Relaxed structures from a DFT study of H2 adsorbed on Ir(111) precovered with 1.2 (EtCp) per nm²

They can include metastable forms and reference structures, such as a clean host or a free molecule. Learned potentials proposed many of the starting structures, and made any amorphous part.

A slab (C14H20Ir150), relaxed in rev-vdW-DF2 with the first 100 atoms held:
184
Lattice="13.643 0 0 -6.8215 11.8152 0 0 0 30" pbc="T T F"
Ir 1.364 0.788 6
Ir 4.093 0.788 6
Ir 6.821 0.788 6
Ir 9.55 0.788 6
Ir 12.279 0.788 6
Ir 0 3.151 6
Ir 2.729 3.151 6
Ir 5.457 3.151 6
Ir 8.186 3.151 6
Ir 10.914 3.151 6
Ir -1.364 5.514 6
Ir 1.364 5.514 6
Ir 4.093 5.514 6
Ir 6.822 5.514 6
Ir 9.55 5.514 6
Ir -2.729 7.877 6
Ir 0 7.877 6
Ir 2.729 7.877 6
Ir 5.457 7.877 6
Ir 8.186 7.877 6
Ir -4.093 10.24 6
Ir -1.364 10.24 6
Ir 1.364 10.24 6
Ir 4.093 10.24 6
Ir 6.822 10.24 6
Ir 0 0 8.228
Ir 2.729 0 8.228
Ir 5.457 0 8.228
Ir 8.186 0 8.228
Ir 10.914 0 8.228
Ir -1.364 2.363 8.228
Ir 1.364 2.363 8.228
Ir 4.093 2.363 8.228
Ir 6.822 2.363 8.228
Ir 9.55 2.363 8.228
Ir -2.729 4.726 8.228
Ir 0 4.726 8.228
Ir 2.729 4.726 8.228
Ir 5.457 4.726 8.228
Ir 8.186 4.726 8.228
Ir -4.093 7.089 8.228
Ir -1.364 7.089 8.228
Ir 1.364 7.089 8.228
Ir 4.093 7.089 8.228
Ir 6.821 7.089 8.228
Ir -5.457 9.452 8.228
Ir -2.729 9.452 8.228
Ir 0 9.452 8.228
Ir 2.729 9.452 8.228
Ir 5.457 9.452 8.228
Ir 0 1.575 10.456
Ir 2.729 1.575 10.456
Ir 5.457 1.575 10.456
Ir 8.186 1.575 10.456
Ir 10.914 1.575 10.456
Ir -1.364 3.938 10.456
Ir 1.364 3.938 10.456
Ir 4.093 3.938 10.456
Ir 6.822 3.938 10.456
Ir 9.55 3.938 10.456
Ir -2.729 6.301 10.456
Ir 0 6.301 10.456
Ir 2.729 6.301 10.456
Ir 5.457 6.301 10.456
Ir 8.186 6.301 10.456
Ir -4.093 8.665 10.456
Ir -1.364 8.665 10.456
Ir 1.364 8.665 10.456
Ir 4.093 8.665 10.456
Ir 6.821 8.665 10.456
Ir -5.457 11.027 10.456
Ir -2.729 11.027 10.456
Ir 0 11.027 10.456
Ir 2.729 11.027 10.456
Ir 5.457 11.027 10.456
Ir 1.364 0.788 12.684
Ir 4.093 0.788 12.684
Ir 6.821 0.788 12.684
Ir 9.55 0.788 12.684
Ir 12.279 0.788 12.684
Ir 0 3.151 12.684
Ir 2.729 3.151 12.684
Ir 5.457 3.151 12.684
Ir 8.186 3.151 12.684
Ir 10.914 3.151 12.684
Ir -1.364 5.514 12.684
Ir 1.364 5.514 12.684
Ir 4.093 5.514 12.684
Ir 6.822 5.514 12.684
Ir 9.55 5.514 12.684
Ir -2.729 7.877 12.684
Ir 0 7.877 12.684
Ir 2.729 7.877 12.684
Ir 5.457 7.877 12.684
Ir 8.186 7.877 12.684
Ir -4.093 10.24 12.684
Ir -1.364 10.24 12.684
Ir 1.364 10.24 12.684
Ir 4.093 10.24 12.684
Ir 6.822 10.24 12.684
Ir 0.008 0.004 14.904
Ir 2.733 0.002 14.921
Ir 8.189 0.012 14.907
Ir 10.919 0.025 14.925
Ir 1.379 2.358 14.919
Ir 4.085 2.35 14.911
Ir 6.827 2.358 14.913
Ir 9.556 2.364 14.921
Ir 12.267 2.354 14.914
Ir -0.006 4.72 14.901
Ir 2.733 4.719 14.888
Ir 5.463 4.719 14.898
Ir 8.203 4.72 14.911
Ir 10.905 4.712 14.904
Ir -4.091 7.087 14.896
Ir -1.366 7.09 14.897
Ir 1.365 7.09 14.889
Ir 4.097 7.088 14.89
Ir 6.825 7.09 14.895
Ir -5.451 9.464 14.905
Ir -2.727 9.477 14.924
Ir -0.002 9.459 14.892
Ir 2.73 9.459 14.897
Ir 5.462 9.459 14.895
Ir -1.377 11.813 14.91
Ir -0.014 1.586 17.055
Ir 5.48 1.591 17.055
Ir -1.33 3.964 17.055
Ir 1.368 3.971 17.074
Ir 4.093 3.972 17.075
Ir 6.788 3.962 17.059
Ir -2.722 6.32 17.072
Ir 0.006 6.305 17.083
Ir 2.729 6.307 17.078
Ir 5.452 6.309 17.082
Ir 8.178 6.321 17.076
Ir -4.095 8.627 17.061
Ir -1.342 8.652 17.077
Ir 1.37 8.655 17.079
Ir 4.093 8.653 17.076
Ir 6.808 8.652 17.084
Ir 0.011 11.006 17.074
Ir 2.725 10.984 17.065
Ir 5.464 11.008 17.074
Ir 8.169 1.554 17.157
Ir 9.541 3.968 17.249
Ir -5.472 11.004 17.155
Ir 10.93 1.547 17.316
Ir 2.72 1.607 17.258
Ir -2.711 10.995 17.315
C 8.683 1.877 19.198
C -4.963 11.325 19.198
C 4.186 0.041 19.336
C 2.026 0.994 19.259
C 3.426 1.32 19.305
C 11.007 2.417 19.335
C 8.844 3.361 19.256
C 10.241 3.693 19.302
C -3.572 10.761 19.35
C 10.076 1.317 19.351
H -1.408 8.845 19.51
H 5.407 11.212 19.485
H 1.242 1.647 19.647
H 8.054 4.011 19.637
H -3.95 8.662 19.613
H 2.879 11.034 19.625
H 3.829 2.238 19.735
H 10.644 4.613 19.728
H 7.91 1.436 19.843
H 12.004 2.374 19.777
H -5.738 10.883 19.838
H -1.639 11.803 19.776
C 10.25 0.038 20.135
C -3.404 9.478 20.13
H 6.817 8.166 20.286
C -1.981 9.041 20.439
C 4.855 11.413 20.427
H 12.237 0.363 20.987
H -1.982 8.108 21.022
H 6.91 8.26 21.029
H -1.429 9.803 21.01
H 4.861 10.482 21.011
H 9.714 0.195 21.093
H -3.954 9.631 21.081

A slab (C14H20Ir150), relaxed in rev-vdW-DF2 with the first 100 atoms held:
184
Lattice="13.643 0 0 -6.8215 11.8152 0 0 0 30" pbc="T T F"
Ir 1.364 0.788 6
Ir 4.093 0.788 6
Ir 6.821 0.788 6
Ir 9.55 0.788 6
Ir 12.279 0.788 6
Ir 0 3.151 6
Ir 2.729 3.151 6
Ir 5.457 3.151 6
Ir 8.186 3.151 6
Ir 10.914 3.151 6
Ir -1.364 5.514 6
Ir 1.364 5.514 6
Ir 4.093 5.514 6
Ir 6.822 5.514 6
Ir 9.55 5.514 6
Ir -2.729 7.877 6
Ir 0 7.877 6
Ir 2.729 7.877 6
Ir 5.457 7.877 6
Ir 8.186 7.877 6
Ir -4.093 10.24 6
Ir -1.364 10.24 6
Ir 1.364 10.24 6
Ir 4.093 10.24 6
Ir 6.822 10.24 6
Ir 0 0 8.228
Ir 2.729 0 8.228
Ir 5.457 0 8.228
Ir 8.186 0 8.228
Ir 10.914 0 8.228
Ir -1.364 2.363 8.228
Ir 1.364 2.363 8.228
Ir 4.093 2.363 8.228
Ir 6.822 2.363 8.228
Ir 9.55 2.363 8.228
Ir -2.729 4.726 8.228
Ir 0 4.726 8.228
Ir 2.729 4.726 8.228
Ir 5.457 4.726 8.228
Ir 8.186 4.726 8.228
Ir -4.093 7.089 8.228
Ir -1.364 7.089 8.228
Ir 1.364 7.089 8.228
Ir 4.093 7.089 8.228
Ir 6.821 7.089 8.228
Ir -5.457 9.452 8.228
Ir -2.729 9.452 8.228
Ir 0 9.452 8.228
Ir 2.729 9.452 8.228
Ir 5.457 9.452 8.228
Ir 0 1.575 10.456
Ir 2.729 1.575 10.456
Ir 5.457 1.575 10.456
Ir 8.186 1.575 10.456
Ir 10.914 1.575 10.456
Ir -1.364 3.938 10.456
Ir 1.364 3.938 10.456
Ir 4.093 3.938 10.456
Ir 6.822 3.938 10.456
Ir 9.55 3.938 10.456
Ir -2.729 6.301 10.456
Ir 0 6.301 10.456
Ir 2.729 6.301 10.456
Ir 5.457 6.301 10.456
Ir 8.186 6.301 10.456
Ir -4.093 8.665 10.456
Ir -1.364 8.665 10.456
Ir 1.364 8.665 10.456
Ir 4.093 8.665 10.456
Ir 6.821 8.665 10.456
Ir -5.457 11.027 10.456
Ir -2.729 11.027 10.456
Ir 0 11.027 10.456
Ir 2.729 11.027 10.456
Ir 5.457 11.027 10.456
Ir 1.364 0.788 12.684
Ir 4.093 0.788 12.684
Ir 6.821 0.788 12.684
Ir 9.55 0.788 12.684
Ir 12.279 0.788 12.684
Ir 0 3.151 12.684
Ir 2.729 3.151 12.684
Ir 5.457 3.151 12.684
Ir 8.186 3.151 12.684
Ir 10.914 3.151 12.684
Ir -1.364 5.514 12.684
Ir 1.364 5.514 12.684
Ir 4.093 5.514 12.684
Ir 6.822 5.514 12.684
Ir 9.55 5.514 12.684
Ir -2.729 7.877 12.684
Ir 0 7.877 12.684
Ir 2.729 7.877 12.684
Ir 5.457 7.877 12.684
Ir 8.186 7.877 12.684
Ir -4.093 10.24 12.684
Ir -1.364 10.24 12.684
Ir 1.364 10.24 12.684
Ir 4.093 10.24 12.684
Ir 6.822 10.24 12.684
Ir 0 0.023 14.924
Ir 2.725 0.001 14.886
Ir 5.461 0 14.891
Ir 10.922 0.004 14.907
Ir -1.36 2.364 14.922
Ir 1.348 2.358 14.908
Ir 4.09 2.371 14.902
Ir 6.824 2.365 14.898
Ir 9.563 2.36 14.908
Ir -2.711 4.718 14.917
Ir -0.003 4.716 14.909
Ir 2.727 4.738 14.916
Ir 5.456 4.743 14.905
Ir 8.187 4.724 14.896
Ir -1.359 7.082 14.892
Ir 1.378 7.075 14.919
Ir 4.092 7.085 14.919
Ir 6.804 7.075 14.916
Ir 9.548 7.087 14.895
Ir 0.008 9.448 14.898
Ir 2.74 9.445 14.909
Ir 5.451 9.446 14.909
Ir -2.726 9.451 14.89
Ir 8.18 9.453 14.898
Ir 1.374 11.814 14.895
Ir 2.751 1.558 17.071
Ir 5.457 1.569 17.081
Ir 8.17 1.57 17.081
Ir 1.377 3.935 17.052
Ir 4.099 3.895 17.054
Ir 6.838 3.927 17.074
Ir 9.516 3.955 17.058
Ir -2.733 6.331 17.08
Ir -0.023 6.324 17.071
Ir 8.204 6.296 17.074
Ir -4.083 8.669 17.081
Ir -1.372 8.671 17.079
Ir 1.328 8.69 17.063
Ir 6.858 8.68 17.057
Ir -5.429 11.019 17.075
Ir -2.72 11.026 17.077
Ir -0.003 11.031 17.078
Ir 2.712 11.03 17.08
Ir 5.459 11.004 17.062
Ir 10.893 1.554 17.155
Ir 4.098 8.688 17.159
Ir 0.015 1.544 17.321
Ir -1.378 3.967 17.256
Ir 2.699 6.298 17.255
Ir 5.488 6.303 17.297
C 11.407 1.873 19.198
C 4.089 8.077 19.202
C 0.089 2.415 19.34
C 11.567 3.358 19.257
C -0.678 3.69 19.308
C 3.303 5.815 19.303
C 4.791 5.794 19.321
C 2.887 7.191 19.263
C 5.272 7.153 19.328
C 12.8 1.315 19.353
H -5.483 11.226 19.541
H 10.776 4.005 19.64
H 6.899 8.528 19.638
H 5.627 11.028 19.614
H -0.283 4.61 19.74
H 2.717 5.005 19.737
H 1.932 7.549 19.651
H 10.629 1.431 19.834
H 1.086 2.365 19.779
H 5.343 4.96 19.76
H 4.08 8.968 19.843
H 7.306 6.837 19.93
C 12.977 0.037 20.141
C 6.509 7.585 20.073
H 3.758 2.462 20.279
C -6.061 11.437 20.463
H 1.302 0.405 21.015
H 3.654 2.62 21.01
H 12.417 0.185 21.086
H -6.051 10.523 21.074
C 6.224 7.783 21.568
H 5.473 8.569 21.738
H 5.848 6.853 22.022
H 7.143 8.072 22.099

A slab (C14H20Ir150), relaxed in rev-vdW-DF2 with the first 100 atoms held:
184
Lattice="13.643 0 0 -6.8215 11.8152 0 0 0 30" pbc="T T F"
Ir 1.364 0.788 6
Ir 4.093 0.788 6
Ir 6.821 0.788 6
Ir 9.55 0.788 6
Ir 12.279 0.788 6
Ir 0 3.151 6
Ir 2.729 3.151 6
Ir 5.457 3.151 6
Ir 8.186 3.151 6
Ir 10.914 3.151 6
Ir -1.364 5.514 6
Ir 1.364 5.514 6
Ir 4.093 5.514 6
Ir 6.822 5.514 6
Ir 9.55 5.514 6
Ir -2.729 7.877 6
Ir 0 7.877 6
Ir 2.729 7.877 6
Ir 5.457 7.877 6
Ir 8.186 7.877 6
Ir -4.093 10.24 6
Ir -1.364 10.24 6
Ir 1.364 10.24 6
Ir 4.093 10.24 6
Ir 6.822 10.24 6
Ir 0 0 8.228
Ir 2.729 0 8.228
Ir 5.457 0 8.228
Ir 8.186 0 8.228
Ir 10.914 0 8.228
Ir -1.364 2.363 8.228
Ir 1.364 2.363 8.228
Ir 4.093 2.363 8.228
Ir 6.822 2.363 8.228
Ir 9.55 2.363 8.228
Ir -2.729 4.726 8.228
Ir 0 4.726 8.228
Ir 2.729 4.726 8.228
Ir 5.457 4.726 8.228
Ir 8.186 4.726 8.228
Ir -4.093 7.089 8.228
Ir -1.364 7.089 8.228
Ir 1.364 7.089 8.228
Ir 4.093 7.089 8.228
Ir 6.821 7.089 8.228
Ir -5.457 9.452 8.228
Ir -2.729 9.452 8.228
Ir 0 9.452 8.228
Ir 2.729 9.452 8.228
Ir 5.457 9.452 8.228
Ir 0 1.575 10.456
Ir 2.729 1.575 10.456
Ir 5.457 1.575 10.456
Ir 8.186 1.575 10.456
Ir 10.914 1.575 10.456
Ir -1.364 3.938 10.456
Ir 1.364 3.938 10.456
Ir 4.093 3.938 10.456
Ir 6.822 3.938 10.456
Ir 9.55 3.938 10.456
Ir -2.729 6.301 10.456
Ir 0 6.301 10.456
Ir 2.729 6.301 10.456
Ir 5.457 6.301 10.456
Ir 8.186 6.301 10.456
Ir -4.093 8.665 10.456
Ir -1.364 8.665 10.456
Ir 1.364 8.665 10.456
Ir 4.093 8.665 10.456
Ir 6.821 8.665 10.456
Ir -5.457 11.027 10.456
Ir -2.729 11.027 10.456
Ir 0 11.027 10.456
Ir 2.729 11.027 10.456
Ir 5.457 11.027 10.456
Ir 1.364 0.788 12.684
Ir 4.093 0.788 12.684
Ir 6.821 0.788 12.684
Ir 9.55 0.788 12.684
Ir 12.279 0.788 12.684
Ir 0 3.151 12.684
Ir 2.729 3.151 12.684
Ir 5.457 3.151 12.684
Ir 8.186 3.151 12.684
Ir 10.914 3.151 12.684
Ir -1.364 5.514 12.684
Ir 1.364 5.514 12.684
Ir 4.093 5.514 12.684
Ir 6.822 5.514 12.684
Ir 9.55 5.514 12.684
Ir -2.729 7.877 12.684
Ir 0 7.877 12.684
Ir 2.729 7.877 12.684
Ir 5.457 7.877 12.684
Ir 8.186 7.877 12.684
Ir -4.093 10.24 12.684
Ir -1.364 10.24 12.684
Ir 1.364 10.24 12.684
Ir 4.093 10.24 12.684
Ir 6.822 10.24 12.684
Ir 0.006 0.012 14.906
Ir 2.73 0.025 14.924
Ir 5.456 0.007 14.892
Ir 8.187 0.007 14.897
Ir 10.919 0.006 14.895
Ir -1.357 2.367 14.904
Ir 1.369 2.365 14.92
Ir 4.08 2.361 14.91
Ir 6.824 2.375 14.908
Ir 9.555 2.388 14.924
Ir 0.014 4.721 14.918
Ir 2.72 4.713 14.912
Ir 5.462 4.721 14.913
Ir 8.192 4.727 14.921
Ir 10.903 4.717 14.914
Ir -1.37 7.083 14.9
Ir 1.369 7.082 14.888
Ir 4.099 7.082 14.898
Ir 6.838 7.083 14.911
Ir 9.541 7.075 14.904
Ir -5.456 9.45 14.896
Ir -2.73 9.453 14.897
Ir 0.001 9.453 14.889
Ir 2.733 9.451 14.89
Ir 5.461 9.453 14.895
Ir 8.181 1.532 17.065
Ir 5.468 1.554 17.074
Ir 10.921 1.555 17.073
Ir -1.378 3.949 17.054
Ir 4.115 3.954 17.056
Ir -2.694 6.327 17.055
Ir 0.004 6.333 17.073
Ir 2.729 6.335 17.075
Ir 5.423 6.325 17.059
Ir -4.086 8.683 17.072
Ir -1.358 8.668 17.083
Ir 1.365 8.67 17.078
Ir 4.087 8.671 17.082
Ir 6.814 8.684 17.076
Ir -5.459 10.99 17.06
Ir -2.706 11.015 17.077
Ir 0.005 11.018 17.079
Ir 2.729 11.016 17.076
Ir 5.444 11.015 17.084
Ir -0.015 1.552 17.154
Ir 6.805 3.917 17.157
Ir 8.177 6.331 17.25
Ir 2.745 1.543 17.316
Ir 9.566 3.909 17.315
Ir 1.356 3.97 17.259
C 0.491 1.873 19.197
C 7.321 4.24 19.198
C 1.881 1.307 19.35
C 2.819 2.402 19.337
C 0.659 3.357 19.259
C 2.059 3.682 19.306
C 9.646 4.779 19.335
C 7.484 5.725 19.256
C 8.881 6.055 19.302
C 8.713 3.68 19.35
H 10.87 1.768 19.483
H -2.782 11.2 19.51
H 8.341 1.581 19.625
H -0.124 4.009 19.648
H 6.694 6.375 19.638
H -5.324 11.024 19.61
H 2.463 4.599 19.737
H 9.285 6.975 19.728
H -0.284 1.431 19.837
H 3.815 2.348 19.779
H 6.548 3.8 19.843
H 10.642 4.735 19.776
C 2.046 0.024 20.13
C 8.889 2.401 20.134
H -0.986 6.478 20.276
C 10.317 1.965 20.426
C -3.355 11.397 20.439
H 4.021 0.341 21.011
H 10.325 1.033 21.008
H 10.875 2.731 20.987
H -1.034 6.284 21.004
H -3.358 10.464 21.021
H 1.497 0.178 21.081
H 8.354 2.557 21.092

A slab (C14H20Ir150), relaxed in rev-vdW-DF2 with the first 100 atoms held:
184
Lattice="13.643 0 0 -6.8215 11.8152 0 0 0 30" pbc="T T F"
Ir 1.364 0.788 6
Ir 4.093 0.788 6
Ir 6.821 0.788 6
Ir 9.55 0.788 6
Ir 12.279 0.788 6
Ir 0 3.151 6
Ir 2.729 3.151 6
Ir 5.457 3.151 6
Ir 8.186 3.151 6
Ir 10.914 3.151 6
Ir -1.364 5.514 6
Ir 1.364 5.514 6
Ir 4.093 5.514 6
Ir 6.822 5.514 6
Ir 9.55 5.514 6
Ir -2.729 7.877 6
Ir 0 7.877 6
Ir 2.729 7.877 6
Ir 5.457 7.877 6
Ir 8.186 7.877 6
Ir -4.093 10.24 6
Ir -1.364 10.24 6
Ir 1.364 10.24 6
Ir 4.093 10.24 6
Ir 6.822 10.24 6
Ir 0 0 8.228
Ir 2.729 0 8.228
Ir 5.457 0 8.228
Ir 8.186 0 8.228
Ir 10.914 0 8.228
Ir -1.364 2.363 8.228
Ir 1.364 2.363 8.228
Ir 4.093 2.363 8.228
Ir 6.822 2.363 8.228
Ir 9.55 2.363 8.228
Ir -2.729 4.726 8.228
Ir 0 4.726 8.228
Ir 2.729 4.726 8.228
Ir 5.457 4.726 8.228
Ir 8.186 4.726 8.228
Ir -4.093 7.089 8.228
Ir -1.364 7.089 8.228
Ir 1.364 7.089 8.228
Ir 4.093 7.089 8.228
Ir 6.821 7.089 8.228
Ir -5.457 9.452 8.228
Ir -2.729 9.452 8.228
Ir 0 9.452 8.228
Ir 2.729 9.452 8.228
Ir 5.457 9.452 8.228
Ir 0 1.575 10.456
Ir 2.729 1.575 10.456
Ir 5.457 1.575 10.456
Ir 8.186 1.575 10.456
Ir 10.914 1.575 10.456
Ir -1.364 3.938 10.456
Ir 1.364 3.938 10.456
Ir 4.093 3.938 10.456
Ir 6.822 3.938 10.456
Ir 9.55 3.938 10.456
Ir -2.729 6.301 10.456
Ir 0 6.301 10.456
Ir 2.729 6.301 10.456
Ir 5.457 6.301 10.456
Ir 8.186 6.301 10.456
Ir -4.093 8.665 10.456
Ir -1.364 8.665 10.456
Ir 1.364 8.665 10.456
Ir 4.093 8.665 10.456
Ir 6.821 8.665 10.456
Ir -5.457 11.027 10.456
Ir -2.729 11.027 10.456
Ir 0 11.027 10.456
Ir 2.729 11.027 10.456
Ir 5.457 11.027 10.456
Ir 1.364 0.788 12.684
Ir 4.093 0.788 12.684
Ir 6.821 0.788 12.684
Ir 9.55 0.788 12.684
Ir 12.279 0.788 12.684
Ir 0 3.151 12.684
Ir 2.729 3.151 12.684
Ir 5.457 3.151 12.684
Ir 8.186 3.151 12.684
Ir 10.914 3.151 12.684
Ir -1.364 5.514 12.684
Ir 1.364 5.514 12.684
Ir 4.093 5.514 12.684
Ir 6.822 5.514 12.684
Ir 9.55 5.514 12.684
Ir -2.729 7.877 12.684
Ir 0 7.877 12.684
Ir 2.729 7.877 12.684
Ir 5.457 7.877 12.684
Ir 8.186 7.877 12.684
Ir -4.093 10.24 12.684
Ir -1.364 10.24 12.684
Ir 1.364 10.24 12.684
Ir 4.093 10.24 12.684
Ir 6.822 10.24 12.684
Ir -0.001 0.013 14.909
Ir 5.454 0.003 14.921
Ir 8.18 0.002 14.906
Ir 10.91 0.024 14.924
Ir 1.358 2.358 14.913
Ir 4.105 2.352 14.912
Ir 6.81 2.357 14.919
Ir 9.56 2.355 14.914
Ir 12.275 2.364 14.92
Ir -2.715 4.713 14.905
Ir -0.013 4.719 14.91
Ir 2.725 4.72 14.899
Ir 5.458 4.719 14.889
Ir 8.192 4.72 14.901
Ir -4.088 7.089 14.896
Ir -1.364 7.087 14.897
Ir 1.362 7.091 14.896
Ir 4.092 7.088 14.891
Ir 6.823 7.09 14.889
Ir -5.453 9.458 14.891
Ir -2.73 9.475 14.923
Ir -0.004 9.466 14.907
Ir 2.727 9.459 14.894
Ir 5.457 9.459 14.898
Ir -4.08 11.813 14.909
Ir 2.707 1.59 17.052
Ir 8.2 1.584 17.057
Ir 1.4 3.962 17.061
Ir 4.093 3.972 17.071
Ir 6.819 3.972 17.078
Ir 9.518 3.964 17.053
Ir -2.736 6.32 17.069
Ir 0.008 6.324 17.08
Ir 2.735 6.309 17.083
Ir 5.458 6.306 17.078
Ir 8.18 6.306 17.083
Ir -4.118 8.647 17.082
Ir -1.36 8.628 17.057
Ir 1.377 8.657 17.082
Ir 4.091 8.655 17.076
Ir 6.818 8.656 17.079
Ir -5.469 11.005 17.071
Ir 2.719 11.004 17.078
Ir 5.462 10.984 17.062
Ir 0.018 1.553 17.161
Ir 0.017 11.006 17.16
Ir 5.466 1.61 17.261
Ir 10.899 1.551 17.295
Ir -1.353 3.971 17.253
Ir -2.746 10.998 17.296
C -0.512 1.871 19.2
C -0.51 11.326 19.201
C 3.982 0.043 19.318
C 6.143 0.995 19.265
C 4.743 1.322 19.302
C 11.735 1.315 19.324
C 10.806 2.418 19.318
C -0.671 3.356 19.263
C -2.068 3.692 19.302
C -1.902 10.762 19.325
H 0.119 4.003 19.649
H 6.924 1.647 19.66
H 4.338 2.239 19.733
H -2.469 4.611 19.73
H -1.486 8.68 19.673
H 5.313 11.044 19.672
H 0.259 1.425 19.842
H 9.811 2.363 19.763
H 0.266 10.881 19.837
H -3.834 11.792 19.763
H -3.177 9.138 19.906
H 3.628 11.514 19.905
C 11.486 0.032 20.076
C -2.143 9.477 20.076
H -5.815 10.162 20.261
H -5.755 10.299 21.002
C 11.75 0.205 21.579
C -1.881 9.654 21.579
H 12.789 0.509 21.773
H -0.842 9.955 21.776
H 11.087 0.972 22.009
H -2.545 10.421 22.005
H -2.066 8.71 22.112
H 4.749 11.075 22.109

A slab (C14H20Ir150), relaxed in rev-vdW-DF2 with the first 100 atoms held:
184
Lattice="13.643 0 0 -6.8215 11.8152 0 0 0 30" pbc="T T F"
Ir 1.364 0.788 6
Ir 4.093 0.788 6
Ir 6.821 0.788 6
Ir 9.55 0.788 6
Ir 12.279 0.788 6
Ir 0 3.151 6
Ir 2.729 3.151 6
Ir 5.457 3.151 6
Ir 8.186 3.151 6
Ir 10.914 3.151 6
Ir -1.364 5.514 6
Ir 1.364 5.514 6
Ir 4.093 5.514 6
Ir 6.822 5.514 6
Ir 9.55 5.514 6
Ir -2.729 7.877 6
Ir 0 7.877 6
Ir 2.729 7.877 6
Ir 5.457 7.877 6
Ir 8.186 7.877 6
Ir -4.093 10.24 6
Ir -1.364 10.24 6
Ir 1.364 10.24 6
Ir 4.093 10.24 6
Ir 6.822 10.24 6
Ir 0 0 8.228
Ir 2.729 0 8.228
Ir 5.457 0 8.228
Ir 8.186 0 8.228
Ir 10.914 0 8.228
Ir -1.364 2.363 8.228
Ir 1.364 2.363 8.228
Ir 4.093 2.363 8.228
Ir 6.822 2.363 8.228
Ir 9.55 2.363 8.228
Ir -2.729 4.726 8.228
Ir 0 4.726 8.228
Ir 2.729 4.726 8.228
Ir 5.457 4.726 8.228
Ir 8.186 4.726 8.228
Ir -4.093 7.089 8.228
Ir -1.364 7.089 8.228
Ir 1.364 7.089 8.228
Ir 4.093 7.089 8.228
Ir 6.821 7.089 8.228
Ir -5.457 9.452 8.228
Ir -2.729 9.452 8.228
Ir 0 9.452 8.228
Ir 2.729 9.452 8.228
Ir 5.457 9.452 8.228
Ir 0 1.575 10.456
Ir 2.729 1.575 10.456
Ir 5.457 1.575 10.456
Ir 8.186 1.575 10.456
Ir 10.914 1.575 10.456
Ir -1.364 3.938 10.456
Ir 1.364 3.938 10.456
Ir 4.093 3.938 10.456
Ir 6.822 3.938 10.456
Ir 9.55 3.938 10.456
Ir -2.729 6.301 10.456
Ir 0 6.301 10.456
Ir 2.729 6.301 10.456
Ir 5.457 6.301 10.456
Ir 8.186 6.301 10.456
Ir -4.093 8.665 10.456
Ir -1.364 8.665 10.456
Ir 1.364 8.665 10.456
Ir 4.093 8.665 10.456
Ir 6.821 8.665 10.456
Ir -5.457 11.027 10.456
Ir -2.729 11.027 10.456
Ir 0 11.027 10.456
Ir 2.729 11.027 10.456
Ir 5.457 11.027 10.456
Ir 1.364 0.788 12.684
Ir 4.093 0.788 12.684
Ir 6.821 0.788 12.684
Ir 9.55 0.788 12.684
Ir 12.279 0.788 12.684
Ir 0 3.151 12.684
Ir 2.729 3.151 12.684
Ir 5.457 3.151 12.684
Ir 8.186 3.151 12.684
Ir 10.914 3.151 12.684
Ir -1.364 5.514 12.684
Ir 1.364 5.514 12.684
Ir 4.093 5.514 12.684
Ir 6.822 5.514 12.684
Ir 9.55 5.514 12.684
Ir -2.729 7.877 12.684
Ir 0 7.877 12.684
Ir 2.729 7.877 12.684
Ir 5.457 7.877 12.684
Ir 8.186 7.877 12.684
Ir -4.093 10.24 12.684
Ir -1.364 10.24 12.684
Ir 1.364 10.24 12.684
Ir 4.093 10.24 12.684
Ir 6.822 10.24 12.684
Ir 8.192 0.001 14.921
Ir 9.54 2.348 14.904
Ir 1.369 2.356 14.888
Ir 4.099 2.356 14.898
Ir 6.838 2.357 14.91
Ir 12.273 2.357 14.901
Ir 0.001 4.727 14.889
Ir 2.733 4.725 14.89
Ir 5.461 4.727 14.895
Ir 8.188 4.724 14.896
Ir 10.913 4.727 14.897
Ir -4.091 7.114 14.924
Ir -1.366 7.096 14.892
Ir 1.365 7.096 14.897
Ir 4.097 7.096 14.895
Ir 6.828 7.101 14.906
Ir -2.741 9.45 14.91
Ir -5.453 9.454 14.92
Ir 0.003 9.464 14.907
Ir 2.733 9.477 14.924
Ir 5.465 9.456 14.904
Ir -6.807 11.81 14.919
Ir -4.101 11.802 14.911
Ir -1.359 11.81 14.913
Ir 4.081 11.806 14.914
Ir 0.004 1.608 17.074
Ir 2.729 1.609 17.075
Ir 5.423 1.599 17.06
Ir 10.949 1.601 17.055
Ir -1.358 3.942 17.083
Ir 1.365 3.944 17.078
Ir 4.087 3.946 17.082
Ir 6.814 3.958 17.077
Ir 9.557 3.957 17.072
Ir -2.706 6.289 17.077
Ir 0.006 6.292 17.079
Ir 2.729 6.29 17.076
Ir 5.444 6.289 17.084
Ir 8.184 6.264 17.06
Ir -1.353 8.643 17.074
Ir 1.36 8.621 17.065
Ir 4.1 8.645 17.073
Ir -2.706 11.043 17.055
Ir 5.444 11.038 17.054
Ir 6.806 8.642 17.154
Ir -0.016 11.004 17.155
Ir 8.175 1.605 17.25
Ir -4.076 8.632 17.315
Ir 2.744 11 17.317
Ir -5.465 11.06 17.258
C 7.314 8.966 19.197
C 0.498 11.32 19.198
C 9.641 0.058 19.336
C 7.473 0.99 19.256
C 8.868 1.329 19.304
C 8.702 8.397 19.349
C -4 9.49 19.337
C 7.486 10.45 19.258
C -4.757 10.771 19.306
C 1.893 10.768 19.351
H -2.779 6.481 19.514
H 4.054 8.858 19.483
H 6.679 1.635 19.636
H 8.321 6.298 19.593
H 1.526 8.668 19.63
H 6.703 11.104 19.648
H 9.264 2.251 19.733
H -4.351 11.688 19.735
H 10.638 0.019 19.777
H 6.538 8.525 19.838
H -3.004 9.433 19.778
H -0.273 10.876 19.841
C 8.864 7.111 20.122
C 2.074 9.49 20.137
H 6.962 4.153 20.258
C -3.361 6.667 20.439
C 3.503 9.057 20.426
H 7.083 4.011 20.99
H 10.275 5.728 21.011
H -2.813 7.422 21.025
H 3.514 8.127 21.011
H 4.061 9.825 20.983
H 8.305 7.256 21.07
H 1.54 9.647 21.095
